Relaxed crystal structures

MgHf2Pt2 (P4/mbm), relaxed in r2SCAN:
{"group": "P4/mbm", "cell": {"a": 7.583, "c": 3.315}, "sites": [["Mg", "2a", 0, 0, 0], ["Hf", "4h", 0.1642, 0.6642, 0.5], ["Pt", "4g", 0.366, 0.866, 0]]}

Mg2HfIr3 (Cmmm), relaxed in r2SCAN:
{"group": "Cmmm", "cell": {"a": 4.471, "b": 13.388, "c": 6.245}, "sites": [["Mg", "2a", 0, 0, 0], ["Mg", "2d", 0, 0, 0.5], ["Mg", "4i", 0, 0.3323, 0], ["Hf", "4j", 0, 0.3377, 0.5], ["Ir", "4l", 0, 0.5, 0.2434], ["Ir", "8n", 0, 0.1672, 0.2476]]}

MgHfAu4 (C2/m), relaxed in r2SCAN:
{"group": "C2/m", "cell": {"a": 9.398, "b": 3.503, "c": 7.045, "beta": 111.59}, "sites": [["Mg", "2a", 0, 0, 0], ["Hf", "2c", 0, 0, 0.5], ["Au", "4i", 0.3366, 0, 0.6676], ["Au", "4i", 0.3374, 0, 0.169]]}

MgHfBi (I4/mmm), relaxed in r2SCAN:
{"group": "I4/mmm", "cell": {"a": 4.39, "c": 15.055}, "sites": [["Mg", "4e", 0, 0, 0.1525], ["Hf", "4c", 0, 0.5, 0], ["Bi", "4e", 0, 0, 0.352]]}

MgTaIr2 (I4/mmm), relaxed in r2SCAN:
{"group": "I4/mmm", "cell": {"a": 4.219, "c": 6.914}, "sites": [["Mg", "2a", 0, 0, 0], ["Ta", "2b", 0, 0, 0.5], ["Ir", "4d", 0, 0.5, 0.25]]}
